Relaxed point defects in Ti3N2O3 (Cmc21)

Each is one defect in a periodic cell, named by the atoms that it adds and removes. Nearby atoms may have rearranged, and its site needn't be the most stable one. Unless it was free, the lattice is the bulk crystal's, which may come from another functional.

Al in place of one Ti atom (AlN20O30Ti29, charge +1), loosely relaxed in r2SCAN:
80
Lattice="0 -9.6604 0 0 0 9.86 -9.5299 -4.8302 0" pbc="T T T"
N -5.739 -11.553 0.634
Ti -7.651 -11.016 0.616
Ti -3.834 -11.017 0.636
Ti -9.508 -6.181 0.614
Ti -5.701 -6.186 0.64
N -1.912 -1.86 0.645
N -7.609 -6.716 0.665
N -3.814 -6.717 0.664
N -0.021 -6.716 0.658
Ti -1.923 -6.162 0.672
O -7.613 -9.238 1.159
O -3.841 -9.228 1.173
O -0.064 -9.237 1.15
O -5.744 -4.399 1.154
O -1.974 -4.366 1.179
Ti -1.921 -2.873 2.342
Ti -3.782 -7.758 2.405
Ti -0.03 -7.754 2.365
Ti -7.622 -7.737 2.367
Ti -5.733 -2.913 2.355
N -7.637 -11.969 2.458
N -9.525 -7.137 2.456
N -5.674 -7.102 2.499
N -1.922 -7.067 2.493
N -3.826 -2.265 2.461
O -0.055 -9.221 3.735
O -1.858 -4.354 3.738
O -7.628 -9.2 3.755
O -3.71 -9.186 3.797
O -5.662 -4.379 3.759
O -5.724 -11.433 4.168
Ti -7.619 -11.044 4.203
Ti -3.812 -11.036 4.247
O -7.602 -6.619 4.165
O -0.008 -6.632 4.158
Ti -9.528 -6.267 4.232
Ti -5.699 -6.199 4.22
Ti -1.819 -6.07 4.228
O -1.915 -1.794 4.201
O -3.718 -6.7 4.344
Al -9.273 -13.345 5.332
Ti -7.697 -8.342 5.549
N -7.612 -12.612 5.554
Ti -4.024 -8.307 5.58
N -5.766 -7.833 5.569
Ti -5.742 -3.491 5.558
Ti -1.954 -3.434 5.618
N -0.023 -2.979 5.562
N -3.834 -2.926 5.58
O -9.302 -5.324 6.023
O -7.666 -10.107 6.085
O -3.89 -10.096 6.097
O -5.764 -5.28 6.088
O -2.081 -5.256 6.053
N -1.075 -7.784 6.355
Ti -7.646 -11.596 7.262
Ti -3.841 -11.562 7.305
N -3.842 -7.38 7.342
Ti -9.495 -6.685 7.28
Ti -5.774 -6.713 7.348
N -5.742 -12.205 7.399
N -7.626 -7.395 7.396
N -0.11 -7.445 7.374
Ti -2.051 -6.613 7.419
N -1.906 -2.515 7.393
O -7.662 -10.137 8.682
O -3.823 -10.125 8.702
O -5.707 -5.3 8.692
O -1.833 -5.242 8.749
O -0.001 -0.472 8.681
O -7.673 -12.702 9.085
O -9.524 -7.871 9.139
O -5.725 -7.87 9.12
O -3.829 -3.052 9.119
Ti -7.646 -8.309 9.179
Ti -3.827 -8.304 9.198
Ti -0.044 -8.272 9.182
O -1.964 -7.856 9.161
Ti -5.744 -3.438 9.168
Ti -1.91 -3.399 9.188

Al in place of one Ti atom (AlN20O30Ti29, charge +3), loosely relaxed in r2SCAN:
80
Lattice="0 -9.6604 0 0 0 9.86 -9.5299 -4.8302 0" pbc="T T T"
N -5.771 -11.569 0.638
Ti -7.656 -11 0.626
Ti -3.865 -11.025 0.634
N -3.809 -6.732 0.649
Ti -9.492 -6.258 0.613
Ti -5.691 -6.193 0.631
N -1.925 -1.843 0.643
N -7.601 -6.732 0.658
N -0.024 -6.723 0.677
Ti -1.932 -6.158 0.676
O -0.004 -9.24 1.149
O -7.6 -9.24 1.166
O -3.858 -9.235 1.156
O -5.76 -4.406 1.155
O -1.953 -4.359 1.17
Ti -1.945 -2.861 2.333
Ti -7.609 -7.754 2.374
Ti -3.805 -7.775 2.389
Ti -0.017 -7.732 2.406
Ti -5.752 -2.915 2.37
N 0.001 -2.313 2.435
N -7.662 -11.952 2.496
N -5.68 -7.113 2.492
N -1.929 -7.071 2.468
N -3.849 -2.272 2.456
O -0.02 -9.257 3.677
O -1.885 -4.333 3.712
O -7.68 -9.214 3.765
O -3.724 -9.194 3.782
O -5.699 -4.379 3.762
Ti -1.88 -6.047 4.122
O -5.736 -11.439 4.183
Ti -7.621 -11.039 4.249
Ti -3.823 -11.041 4.243
O -0.066 -6.718 4.246
O -7.612 -6.625 4.168
Ti -5.72 -6.201 4.217
O -1.927 -1.816 4.193
Ti -0.017 -1.476 4.217
O -3.726 -6.701 4.321
Al -9.168 -13.392 5.239
N -7.588 -12.614 5.629
Ti -7.698 -8.341 5.553
Ti -4.046 -8.314 5.552
N -5.78 -7.833 5.566
Ti -5.714 -3.51 5.556
Ti -1.952 -3.445 5.613
N -0.029 -2.98 5.566
N -3.824 -2.94 5.583
O -9.405 -5.306 6.008
O -2.033 -5.323 6.012
O -7.614 -10.097 6.099
O -3.845 -10.096 6.085
O -5.737 -5.291 6.087
N -0.805 -7.679 6.418
Ti -7.494 -11.565 7.305
Ti -3.815 -11.548 7.303
N -3.823 -7.417 7.326
N -0.172 -7.106 7.323
Ti -9.514 -6.687 7.268
Ti -5.778 -6.726 7.343
N -5.7 -12.187 7.412
N -7.635 -7.376 7.396
N -1.907 -2.53 7.391
Ti -2.123 -6.518 7.453
O -7.674 -10.139 8.7
O -3.813 -10.131 8.697
O -5.695 -5.313 8.692
O -0.023 -0.45 8.676
O -1.945 -5.218 8.751
O -7.707 -12.731 9.02
O -5.716 -7.885 9.098
O -1.912 -7.859 9.113
O -3.842 -3.048 9.138
O -0.001 -3.03 9.149
Ti -7.636 -8.301 9.173
Ti -3.822 -8.321 9.19
Ti -5.747 -3.466 9.193
Ti -1.933 -3.362 9.212
Ti -0.045 -8.358 9.37

Al in place of one Ti atom (AlN20O30Ti29, atomic moments summing to 0.7 μB), loosely relaxed in r2SCAN:
80
Lattice="0 -9.6604 0 0 0 9.86 -9.5299 -4.8302 0" pbc="T T T"
Ti -7.579 -11.005 0.648
Ti -3.799 -11.028 0.645
N 0 -6.649 0.576
Ti -5.716 -6.196 0.649
Ti -1.942 -6.17 0.643
N -5.714 -11.556 0.662
N -7.626 -6.715 0.659
N -3.81 -6.729 0.658
Ti -9.522 -6.129 0.673
N -1.896 -1.883 0.66
O -9.528 -13.992 1.168
O -7.575 -9.226 1.18
O -3.797 -9.243 1.168
O -5.735 -4.411 1.169
O -1.964 -4.393 1.179
Ti -5.773 -12.582 2.374
N -7.714 -11.999 2.45
Ti -3.76 -7.754 2.372
Ti -7.619 -7.736 2.385
N -1.811 -7.164 2.445
Ti -1.918 -2.905 2.385
Al -9.526 -12.751 2.509
N -9.528 -7.089 2.487
N -5.705 -7.12 2.475
N -3.82 -2.29 2.476
O -7.645 -9.185 3.771
O -3.799 -9.188 3.766
O 0.001 -9.181 3.8
O -5.728 -4.358 3.768
O -1.884 -4.355 3.769
O -9.528 -11.441 4.247
O -5.744 -11.429 4.158
Ti -7.648 -11.035 4.23
Ti -3.819 -11.035 4.234
O -7.615 -6.593 4.199
O -3.783 -6.598 4.158
Ti -5.7 -6.204 4.231
Ti -1.872 -6.204 4.225
O -1.911 -1.761 4.2
Ti -9.525 -6.199 4.256
N -7.62 -12.596 5.593
Ti -7.62 -8.302 5.565
Ti -3.811 -8.306 5.559
Ti -0.004 -8.297 5.585
N -9.529 -7.765 5.584
N -5.71 -7.76 5.573
N -1.907 -7.765 5.592
Ti -5.726 -3.477 5.561
Ti -1.916 -3.472 5.566
N -3.819 -2.931 5.573
O -7.598 -10.083 6.099
O -3.826 -10.084 6.098
O -9.527 -5.255 6.121
O -5.699 -5.253 6.1
O -1.923 -5.252 6.098
Ti -7.61 -11.573 7.307
Ti -3.811 -11.576 7.307
Ti -9.522 -6.753 7.309
Ti -5.706 -6.743 7.307
Ti -1.907 -6.742 7.304
N -9.525 -12.195 7.412
N -5.709 -12.21 7.41
N -7.615 -7.383 7.41
N -3.811 -7.379 7.408
N -1.905 -2.553 7.409
O -7.673 -10.137 8.718
O -3.81 -10.14 8.698
O -9.524 -5.306 8.712
O -5.703 -5.308 8.7
O -1.843 -5.304 8.716
O -7.618 -12.724 9.115
O -9.527 -7.882 9.138
O -5.716 -7.894 9.133
O -1.909 -7.895 9.112
O -3.81 -3.063 9.134
Ti -7.633 -8.279 9.184
Ti -3.813 -8.302 9.17
Ti -0.006 -8.307 9.152
Ti -5.725 -3.472 9.173
Ti -1.902 -3.446 9.184

Al in place of one Ti atom (AlN20O30Ti29, charge +2, atomic moments summing to 0.7 μB), loosely relaxed in r2SCAN:
80
Lattice="0 -9.6604 0 0 0 9.86 -9.5299 -4.8302 0" pbc="T T T"
N -5.754 -11.558 0.641
Ti -7.653 -11.008 0.619
Ti -3.852 -11.017 0.633
Ti -9.498 -6.209 0.612
Ti -5.697 -6.186 0.636
N -1.919 -1.843 0.643
N -7.606 -6.722 0.659
N -3.816 -6.72 0.657
N -0.023 -6.715 0.663
Ti -1.932 -6.156 0.675
O -0.013 -9.226 1.129
O -7.611 -9.236 1.16
O -3.86 -9.229 1.163
O -5.747 -4.4 1.155
O -1.968 -4.355 1.173
Ti -1.934 -2.858 2.334
Ti -3.8 -7.769 2.394
Ti -7.618 -7.747 2.369
Ti -0.021 -7.748 2.375
N -9.527 -7.133 2.437
Ti -5.742 -2.911 2.365
N -7.654 -11.959 2.477
N -5.678 -7.11 2.495
N -1.927 -7.071 2.471
N -3.837 -2.265 2.46
O -0.062 -9.246 3.699
O -1.881 -4.341 3.717
O -7.675 -9.213 3.758
O -3.714 -9.191 3.79
O -5.686 -4.379 3.759
Ti -1.86 -6.055 4.148
O -5.733 -11.438 4.177
Ti -7.626 -11.05 4.234
Ti -3.817 -11.042 4.25
O -0.05 -6.703 4.218
O -7.607 -6.63 4.161
Ti -5.713 -6.197 4.216
O -1.919 -1.812 4.202
Ti -0.007 -1.458 4.225
O -3.724 -6.696 4.329
Al -9.239 -13.356 5.272
Ti -7.693 -8.347 5.545
N -7.609 -12.616 5.592
Ti -4.036 -8.31 5.565
N -5.772 -7.832 5.566
Ti -5.737 -3.5 5.563
Ti -1.95 -3.451 5.624
N -0.027 -2.987 5.566
N -3.829 -2.943 5.582
O -9.317 -5.325 5.998
O -2.019 -5.321 6.024
O -7.61 -10.102 6.091
O -3.864 -10.098 6.09
O -5.754 -5.286 6.087
N -0.919 -7.799 6.465
Ti -7.584 -11.579 7.292
Ti -3.834 -11.559 7.302
N -3.82 -7.397 7.332
Ti -9.497 -6.684 7.264
Ti -5.774 -6.719 7.344
N -5.728 -12.198 7.403
N -7.629 -7.382 7.394
N -0.125 -7.251 7.391
N -1.907 -2.525 7.388
Ti -2.063 -6.565 7.455
O -7.665 -10.136 8.69
O -3.821 -10.127 8.697
O -5.7 -5.305 8.693
O -0.022 -0.445 8.667
O -1.879 -5.223 8.753
O -7.678 -12.711 9.07
O -9.527 -7.854 9.14
O -5.723 -7.874 9.106
O -3.835 -3.045 9.127
Ti -7.644 -8.301 9.175
Ti -3.832 -8.311 9.189
O -1.95 -7.857 9.159
Ti -5.747 -3.45 9.183
Ti -1.92 -3.373 9.2
Ti -0.053 -8.301 9.253

Al in place of one Ti atom (AlN40O60Ti59, charge -1), relaxed in r2SCAN:
160
Lattice="-5.718 -4.8302 -9.86 -5.718 -4.8302 9.86 -13.3419 4.8302 0" pbc="T T T"
N -13.341 -1.9 -9.207
Ti -15.246 -1.36 -9.222
O -5.716 -4.413 -8.666
Ti -13.342 -2.913 -7.479
Ti -9.528 -2.915 -7.479
N -15.248 -2.28 -7.381
N -11.436 -2.278 -7.378
O -13.34 -4.353 -6.087
O -9.534 -4.358 -6.094
O -15.244 0.473 -6.092
O -5.717 -4.304 -6.021
O -20.965 -1.76 -5.664
O -17.153 -1.761 -5.664
O -13.34 -1.762 -5.661
O -9.526 -1.765 -5.661
Ti -9.526 -6.199 -5.613
Ti -15.246 -1.369 -5.611
Ti -11.428 -1.372 -5.604
Ti -7.61 -1.383 -5.594
Ti -19.057 -1.327 -5.586
Ti -17.158 -3.466 -4.291
Ti -13.333 -3.467 -4.29
Ti -9.482 -3.472 -4.297
Al -5.718 -3.488 -4.307
N -7.599 -2.952 -4.284
N -3.838 -2.952 -4.284
N -19.058 -2.921 -4.284
N -15.246 -2.935 -4.278
N -11.431 -2.928 -4.274
Ti -15.298 1.359 -4.296
O -13.337 -5.251 -3.752
O -9.517 -5.258 -3.758
O -19.06 -0.401 -3.762
O -15.261 -0.428 -3.757
O -11.435 -0.42 -3.751
O -7.63 -0.425 -3.751
Ti -9.526 -6.746 -2.55
Ti -19.059 -1.859 -2.58
Ti -15.25 -1.918 -2.553
Ti -11.429 -1.924 -2.555
Ti -7.605 -1.935 -2.557
Ti -3.834 -1.934 -2.557
Ti -13.35 2.907 -2.55
Ti -13.341 -6.748 -2.547
N -9.523 -2.555 -2.45
N -5.719 -2.578 -2.451
N -20.965 -2.541 -2.452
N -17.155 -2.543 -2.453
N -11.437 -7.382 -2.445
N -13.341 -2.554 -2.448
N -15.257 2.278 -2.449
N -11.436 2.279 -2.445
O -20.963 -5.308 -1.159
O -17.157 -5.308 -1.158
O -13.342 -5.31 -1.157
O -9.535 -5.309 -1.158
O -15.247 -0.479 -1.157
O -11.435 -0.48 -1.155
O -7.622 -0.481 -1.155
O -3.819 -0.481 -1.156
O -19.06 -0.476 -1.145
Ti -11.435 -8.296 -0.673
O -13.341 -7.904 -0.729
O -9.526 -7.902 -0.731
Ti -20.959 -3.459 -0.687
Ti -17.165 -3.46 -0.687
Ti -13.347 -3.466 -0.683
Ti -9.532 -3.465 -0.684
Ti -5.721 -3.458 -0.713
O -19.059 -3.066 -0.725
O -15.251 -3.071 -0.732
O -11.437 -3.072 -0.731
O -7.628 -3.068 -0.722
O -3.81 -3.069 -0.723
Ti -15.253 1.367 -0.684
Ti -11.441 1.363 -0.681
Ti -7.627 1.36 -0.683
O -13.343 1.757 -0.731
O -9.53 1.758 -0.731
Ti -17.15 -6.19 0.641
Ti -13.335 -6.197 0.646
Ti -9.534 -6.195 0.645
Ti -19.06 -1.356 0.645
Ti -15.245 -1.36 0.64
Ti -11.435 -1.362 0.64
Ti -7.621 -1.363 0.64
Ti -3.814 -1.364 0.638
Ti -13.34 3.47 0.647
N -15.248 -6.73 0.652
N -11.436 -6.733 0.657
N -20.967 -1.898 0.654
N -17.152 -1.898 0.656
N -13.342 -1.903 0.655
N -9.533 -1.901 0.657
N -5.72 -1.894 0.66
N -15.247 2.932 0.655
N -11.434 2.931 0.653
O -20.963 -4.411 1.174
O -17.155 -4.409 1.178
O -13.34 -4.412 1.179
O -9.532 -4.411 1.179
O -5.718 -4.415 1.193
O -15.242 0.419 1.178
O -11.443 0.419 1.178
O -7.626 0.42 1.178
O -3.812 0.419 1.175
Ti -11.434 -7.753 2.415
Ti -20.965 -2.915 2.382
Ti -17.156 -2.915 2.383
Ti -13.344 -2.919 2.387
Ti -9.531 -2.918 2.386
Ti -5.716 -2.919 2.379
Ti -15.238 1.92 2.382
Ti -11.443 1.92 2.383
N -13.343 -7.115 2.479
N -9.526 -7.115 2.48
N -19.058 -2.283 2.49
N -15.248 -2.279 2.485
N -11.438 -2.281 2.486
N -7.625 -2.282 2.485
N -3.81 -2.284 2.48
N -13.34 2.562 2.481
O -17.152 -4.352 3.775
O -5.72 -4.355 3.781
O -13.347 -4.348 3.777
O -9.525 -4.348 3.777
O -15.244 0.479 3.773
O -11.438 0.478 3.772
O -11.436 -6.568 4.188
O -20.97 -1.766 4.202
O -17.154 -1.759 4.202
O -13.342 -1.757 4.202
O -9.53 -1.756 4.202
O -5.718 -1.761 4.203
Ti -7.621 -1.366 4.249
Ti -9.541 -6.213 4.265
Ti -19.065 -1.373 4.258
Ti -15.248 -1.364 4.251
Ti -11.434 -1.365 4.25
Ti -17.167 -3.468 5.57
Ti -13.347 -3.476 5.566
Ti -9.53 -3.476 5.566
Ti -5.718 -3.472 5.572
N -19.064 -2.929 5.589
N -15.25 -2.93 5.585
N -11.437 -2.934 5.585
N -7.623 -2.932 5.586
N -3.811 -2.935 5.583
Ti -15.243 1.365 5.57
O -9.527 -5.255 6.108
O -19.064 -0.422 6.113
O -15.243 -0.419 6.108
O -11.441 -0.421 6.107
Ti -15.248 -1.918 7.311
Ti -11.436 -1.918 7.311
N -13.342 -2.553 7.413
N -9.531 -2.552 7.413
O -19.06 -0.478 8.709
O -11.437 -3.071 9.129
Ti -9.532 -3.47 9.177
